Relaxed structures from a DFT study of CH2CH adsorbed on Al-terminated Al3Ta(110)

They can include metastable forms and reference structures, such as a clean host or a free molecule. Learned potentials proposed many of the starting structures, and made any amorphous part.

A slab (Al66C2H3Ta18), relaxed in rev-vdW-DF2 with the first 48 atoms held:
89
Lattice="10.8783 0 0 -2.7196 12.8247 0 0 0 25" pbc="T T F"
Al 1.36 2.138 6
Al 4.079 2.138 6
Al 6.799 2.138 6
Al 9.518 2.138 6
Al -1.36 6.412 6
Al 1.36 6.412 6
Al 4.079 6.412 6
Al 6.799 6.412 6
Al -1.36 10.687 6
Al 1.36 10.687 6
Al 4.079 10.687 6
Al 6.799 10.687 6
Al 0 0 7.36
Ta 2.72 0 7.36
Al 5.439 0 7.36
Ta 8.159 0 7.36
Ta 0 4.275 7.36
Al 2.72 4.275 7.36
Ta 5.439 4.275 7.36
Al 8.159 4.275 7.36
Al 0 8.55 7.36
Ta 2.72 8.55 7.36
Al 5.439 8.55 7.36
Ta 8.159 8.55 7.36
Al 1.36 2.138 8.72
Al 4.079 2.138 8.72
Al 6.799 2.138 8.72
Al 9.518 2.138 8.72
Al -1.36 6.412 8.72
Al 1.36 6.412 8.72
Al 4.079 6.412 8.72
Al 6.799 6.412 8.72
Al -1.36 10.687 8.72
Al 1.36 10.687 8.72
Al 4.079 10.687 8.72
Al 6.799 10.687 8.72
Ta 0 0 10.079
Al 2.72 0 10.079
Ta 5.439 0 10.079
Al 8.159 0 10.079
Al 0 4.275 10.079
Ta 2.72 4.275 10.079
Al 5.439 4.275 10.079
Ta 8.159 4.275 10.079
Ta 0 8.55 10.079
Al 2.72 8.55 10.079
Ta 5.439 8.55 10.079
Al 8.159 8.55 10.079
Al 1.356 2.139 11.411
Al 4.079 2.139 11.412
Al 6.799 2.134 11.41
Al 9.515 2.135 11.412
Al -1.355 6.409 11.413
Al 4.076 6.416 11.418
Al 6.796 6.41 11.419
Al -1.359 10.688 11.411
Al 1.359 10.685 11.411
Al 4.08 10.685 11.409
Al 6.8 10.688 11.411
Al 1.365 6.411 11.456
Ta 2.723 8.561 12.738
Ta 2.715 0.011 12.8
Ta -0.012 4.272 12.772
Ta 5.442 4.274 12.776
Ta 8.163 8.553 12.791
Ta 5.442 12.822 12.788
Al -0.002 0.004 13.001
Al 5.44 0 13.002
Al 2.715 4.298 12.961
Al 8.153 4.271 12.999
Al 0.015 8.533 13.02
Al 5.434 8.543 13.009
Al 4.084 2.149 14.049
Al 6.795 2.142 14.046
Al 9.512 2.143 14.044
Al 1.354 2.154 14.05
Al -1.353 10.688 14.046
Al 1.375 10.676 14.046
Al 4.068 10.674 14.042
Al 6.795 10.685 14.049
Al 4.09 6.416 14.142
Al 6.801 6.393 14.06
Al 9.511 6.391 14.051
Al 1.358 6.41 14.211
C 2.559 6.006 15.789
H 3.533 7.901 16.145
H 2.544 4.97 16.165
C 3.492 6.829 16.38
H 4.146 6.49 17.191

A slab (Al66C2H3Ta18), relaxed in rev-vdW-DF2 with the first 48 atoms held:
89
Lattice="10.8783 0 0 -2.7196 12.8247 0 0 0 25" pbc="T T F"
Al 1.36 2.138 6
Al 4.079 2.138 6
Al 6.799 2.138 6
Al 9.518 2.138 6
Al -1.36 6.412 6
Al 1.36 6.412 6
Al 4.079 6.412 6
Al 6.799 6.412 6
Al -1.36 10.687 6
Al 1.36 10.687 6
Al 4.079 10.687 6
Al 6.799 10.687 6
Al 0 0 7.36
Ta 2.72 0 7.36
Al 5.439 0 7.36
Ta 8.159 0 7.36
Ta 0 4.275 7.36
Al 2.72 4.275 7.36
Ta 5.439 4.275 7.36
Al 8.159 4.275 7.36
Al 0 8.55 7.36
Ta 2.72 8.55 7.36
Al 5.439 8.55 7.36
Ta 8.159 8.55 7.36
Al 1.36 2.138 8.72
Al 4.079 2.138 8.72
Al 6.799 2.138 8.72
Al 9.518 2.138 8.72
Al -1.36 6.412 8.72
Al 1.36 6.412 8.72
Al 4.079 6.412 8.72
Al 6.799 6.412 8.72
Al -1.36 10.687 8.72
Al 1.36 10.687 8.72
Al 4.079 10.687 8.72
Al 6.799 10.687 8.72
Ta 0 0 10.079
Al 2.72 0 10.079
Ta 5.439 0 10.079
Al 8.159 0 10.079
Al 0 4.275 10.079
Ta 2.72 4.275 10.079
Al 5.439 4.275 10.079
Ta 8.159 4.275 10.079
Ta 0 8.55 10.079
Al 2.72 8.55 10.079
Ta 5.439 8.55 10.079
Al 8.159 8.55 10.079
Al 1.361 2.135 11.409
Al 4.08 2.14 11.413
Al 6.796 2.142 11.41
Al 9.515 2.136 11.414
Al -1.359 6.415 11.412
Al 1.361 6.409 11.412
Al 4.08 6.412 11.41
Al 6.798 6.418 11.412
Al -1.366 10.688 11.418
Al 1.355 10.688 11.414
Al 4.083 10.691 11.414
Al 6.804 10.685 11.452
Ta 8.171 8.544 12.741
Ta 8.146 0.006 12.777
Ta 0.003 4.263 12.797
Ta 5.437 4.278 12.788
Ta 2.721 8.541 12.785
Ta -0.003 12.821 12.779
Al 8.151 12.801 12.948
Al 5.433 0.004 13.001
Al 2.722 4.273 12.998
Al 8.158 4.276 13.007
Al -0.001 8.554 13.021
Al 5.458 8.586 13.029
Al 1.359 2.134 14.045
Al 4.077 2.133 14.047
Al 6.797 2.134 14.046
Al 1.358 6.409 14.047
Al 4.091 6.417 14.043
Al 6.815 6.431 14.043
Al 9.51 6.42 14.047
Al 9.51 2.124 14.053
Al -1.351 10.681 14.14
Al 1.368 10.693 14.05
Al 4.059 10.702 14.051
Al 6.753 10.728 14.208
C 7.96 10.515 15.807
H -1.921 12.415 16.079
H 7.968 9.486 16.201
C -1.967 11.354 16.345
H -1.281 11.035 17.138

A slab (Al66C2H3Ta18), relaxed in rev-vdW-DF2 with the first 48 atoms held:
89
Lattice="10.8783 0 0 -2.7196 12.8247 0 0 0 25" pbc="T T F"
Al 1.36 2.138 6
Al 4.079 2.138 6
Al 6.799 2.138 6
Al 9.518 2.138 6
Al -1.36 6.412 6
Al 1.36 6.412 6
Al 4.079 6.412 6
Al 6.799 6.412 6
Al -1.36 10.687 6
Al 1.36 10.687 6
Al 4.079 10.687 6
Al 6.799 10.687 6
Al 0 0 7.36
Ta 2.72 0 7.36
Al 5.439 0 7.36
Ta 8.159 0 7.36
Ta 0 4.275 7.36
Al 2.72 4.275 7.36
Ta 5.439 4.275 7.36
Al 8.159 4.275 7.36
Al 0 8.55 7.36
Ta 2.72 8.55 7.36
Al 5.439 8.55 7.36
Ta 8.159 8.55 7.36
Al 1.36 2.138 8.72
Al 4.079 2.138 8.72
Al 6.799 2.138 8.72
Al 9.518 2.138 8.72
Al -1.36 6.412 8.72
Al 1.36 6.412 8.72
Al 4.079 6.412 8.72
Al 6.799 6.412 8.72
Al -1.36 10.687 8.72
Al 1.36 10.687 8.72
Al 4.079 10.687 8.72
Al 6.799 10.687 8.72
Ta 0 0 10.079
Al 2.72 0 10.079
Ta 5.439 0 10.079
Al 8.159 0 10.079
Al 0 4.275 10.079
Ta 2.72 4.275 10.079
Al 5.439 4.275 10.079
Ta 8.159 4.275 10.079
Ta 0 8.55 10.079
Al 2.72 8.55 10.079
Ta 5.439 8.55 10.079
Al 8.159 8.55 10.079
Al 1.361 2.135 11.413
Al 4.075 2.132 11.412
Al 6.794 2.138 11.409
Al 9.515 2.14 11.414
Al 1.356 6.404 11.409
Al 4.084 6.415 11.417
Al 6.807 6.416 11.381
Al -1.355 10.674 11.4
Al 1.356 10.691 11.409
Al 4.07 10.696 11.416
Al 6.792 10.683 11.391
Al 9.516 6.419 11.461
Ta 8.138 0.023 12.788
Ta 0.005 4.266 12.779
Ta 5.444 4.28 12.784
Ta 2.711 8.564 12.761
Ta -0.016 12.818 12.794
Al 0.015 8.5 12.937
Ta 8.134 8.528 12.923
Al 5.418 0.004 13.016
Al 10.861 0.014 13.028
Al 2.723 4.271 13.003
Al 8.165 4.277 12.973
Al 5.389 8.586 13
Al 1.411 6.416 14.047
Al 6.676 6.413 13.976
Al -1.384 10.669 14.011
Al 1.335 10.67 14.04
Al 6.714 10.744 13.997
Al 1.349 2.14 14.055
Al 4.069 2.139 14.051
Al 6.78 2.147 14.054
Al 9.517 2.146 14.059
Al 4.045 6.428 14.056
Al 4.026 10.701 14.056
Al -1.197 6.317 14.165
C 8.271 7.384 15.029
C 8.494 8.812 15.344
H 7.52 6.952 15.747
H -1.389 9.032 15.771
H 7.719 9.267 15.981

A slab (Al66C2H3Ta18), relaxed in rev-vdW-DF2 with the first 48 atoms held:
89
Lattice="10.8783 0 0 -2.7196 12.8247 0 0 0 25" pbc="T T F"
Al 1.36 2.138 6
Al 4.079 2.138 6
Al 6.799 2.138 6
Al 9.518 2.138 6
Al -1.36 6.412 6
Al 1.36 6.412 6
Al 4.079 6.412 6
Al 6.799 6.412 6
Al -1.36 10.687 6
Al 1.36 10.687 6
Al 4.079 10.687 6
Al 6.799 10.687 6
Al 0 0 7.36
Ta 2.72 0 7.36
Al 5.439 0 7.36
Ta 8.159 0 7.36
Ta 0 4.275 7.36
Al 2.72 4.275 7.36
Ta 5.439 4.275 7.36
Al 8.159 4.275 7.36
Al 0 8.55 7.36
Ta 2.72 8.55 7.36
Al 5.439 8.55 7.36
Ta 8.159 8.55 7.36
Al 1.36 2.138 8.72
Al 4.079 2.138 8.72
Al 6.799 2.138 8.72
Al 9.518 2.138 8.72
Al -1.36 6.412 8.72
Al 1.36 6.412 8.72
Al 4.079 6.412 8.72
Al 6.799 6.412 8.72
Al -1.36 10.687 8.72
Al 1.36 10.687 8.72
Al 4.079 10.687 8.72
Al 6.799 10.687 8.72
Ta 0 0 10.079
Al 2.72 0 10.079
Ta 5.439 0 10.079
Al 8.159 0 10.079
Al 0 4.275 10.079
Ta 2.72 4.275 10.079
Al 5.439 4.275 10.079
Ta 8.159 4.275 10.079
Ta 0 8.55 10.079
Al 2.72 8.55 10.079
Ta 5.439 8.55 10.079
Al 8.159 8.55 10.079
Al 1.365 2.132 11.409
Al 4.083 2.13 11.409
Al 6.802 2.136 11.409
Al 9.519 2.139 11.409
Al 1.35 6.409 11.389
Al 4.077 6.407 11.394
Al -1.359 10.679 11.424
Al 1.357 10.685 11.411
Al 4.079 10.688 11.411
Al 6.802 10.679 11.413
Al 6.801 6.431 11.452
Al 9.51 6.429 11.494
Ta 8.159 0.007 12.789
Ta 0.027 4.268 12.776
Ta 5.443 4.268 12.771
Ta 2.709 8.552 12.777
Ta 0.003 12.816 12.781
Al 5.409 8.547 12.948
Ta 8.135 8.536 12.89
Al 0.005 0.002 12.992
Al 2.741 4.248 12.977
Al 8.175 4.309 12.984
Al -0.009 8.512 13.003
Al 2.72 12.823 12.998
Al 1.37 2.135 14.048
Al 4.087 2.133 14.049
Al 6.803 2.141 14.049
Al 9.531 2.143 14.047
Al 1.442 6.373 14.007
Al 4.061 6.407 14.028
Al 6.695 6.315 14.15
Al -1.364 10.696 14.075
Al 1.352 10.688 14.05
Al 4.073 10.688 14.054
Al 6.787 10.71 14.052
Al -1.194 6.294 14.266
C 7.846 7.676 15.033
H 7.101 8.264 15.607
C 9.043 7.222 15.872
H -1.177 8.067 16.158
H 8.782 6.646 16.775

A slab (Al66C2H3Ta18), relaxed in rev-vdW-DF2 with the first 48 atoms held:
89
Lattice="10.8783 0 0 -2.7196 12.8247 0 0 0 25" pbc="T T F"
Al 1.36 2.138 6
Al 4.079 2.138 6
Al 6.799 2.138 6
Al 9.518 2.138 6
Al -1.36 6.412 6
Al 1.36 6.412 6
Al 4.079 6.412 6
Al 6.799 6.412 6
Al -1.36 10.687 6
Al 1.36 10.687 6
Al 4.079 10.687 6
Al 6.799 10.687 6
Al 0 0 7.36
Ta 2.72 0 7.36
Al 5.439 0 7.36
Ta 8.159 0 7.36
Ta 0 4.275 7.36
Al 2.72 4.275 7.36
Ta 5.439 4.275 7.36
Al 8.159 4.275 7.36
Al 0 8.55 7.36
Ta 2.72 8.55 7.36
Al 5.439 8.55 7.36
Ta 8.159 8.55 7.36
Al 1.36 2.138 8.72
Al 4.079 2.138 8.72
Al 6.799 2.138 8.72
Al 9.518 2.138 8.72
Al -1.36 6.412 8.72
Al 1.36 6.412 8.72
Al 4.079 6.412 8.72
Al 6.799 6.412 8.72
Al -1.36 10.687 8.72
Al 1.36 10.687 8.72
Al 4.079 10.687 8.72
Al 6.799 10.687 8.72
Ta 0 0 10.079
Al 2.72 0 10.079
Ta 5.439 0 10.079
Al 8.159 0 10.079
Al 0 4.275 10.079
Ta 2.72 4.275 10.079
Al 5.439 4.275 10.079
Ta 8.159 4.275 10.079
Ta 0 8.55 10.079
Al 2.72 8.55 10.079
Ta 5.439 8.55 10.079
Al 8.159 8.55 10.079
Al 1.362 2.128 11.407
Al 4.077 2.126 11.406
Al 6.797 2.133 11.411
Al 9.521 2.135 11.414
Al 1.364 6.412 11.403
Al 4.082 6.41 11.405
Al 6.797 6.407 11.405
Al 9.514 6.407 11.402
Al 4.071 10.683 11.407
Al 6.806 10.683 11.406
Al -1.349 10.707 11.491
Al 1.349 10.707 11.489
Ta 8.16 0.002 12.781
Ta -0.002 4.301 12.799
Ta 5.442 4.278 12.784
Ta 2.732 8.531 12.766
Ta 8.146 8.528 12.766
Ta 2.719 0.055 12.872
Al -0.001 8.518 12.897
Al 2.722 4.297 12.982
Al 8.157 4.268 12.998
Al 5.44 8.539 12.984
Al 2.718 12.787 13.018
Al 8.161 12.793 13.025
Al 6.805 2.132 14.046
Al 1.336 2.185 14.03
Al 4.098 2.181 14.026
Al 4.087 6.414 14.042
Al 6.797 6.413 14.041
Al 9.5 6.42 14.049
Al 4.113 10.661 14.045
Al 6.768 10.662 14.043
Al 9.517 2.135 14.05
Al 1.374 6.422 14.051
Al -1.447 10.542 14.2
Al 1.446 10.541 14.201
C -0.003 12.519 15.285
C -0.001 11.003 15.461
H 1.837 0.181 15.756
H 3.595 0.183 15.757
H -0.001 10.577 16.482
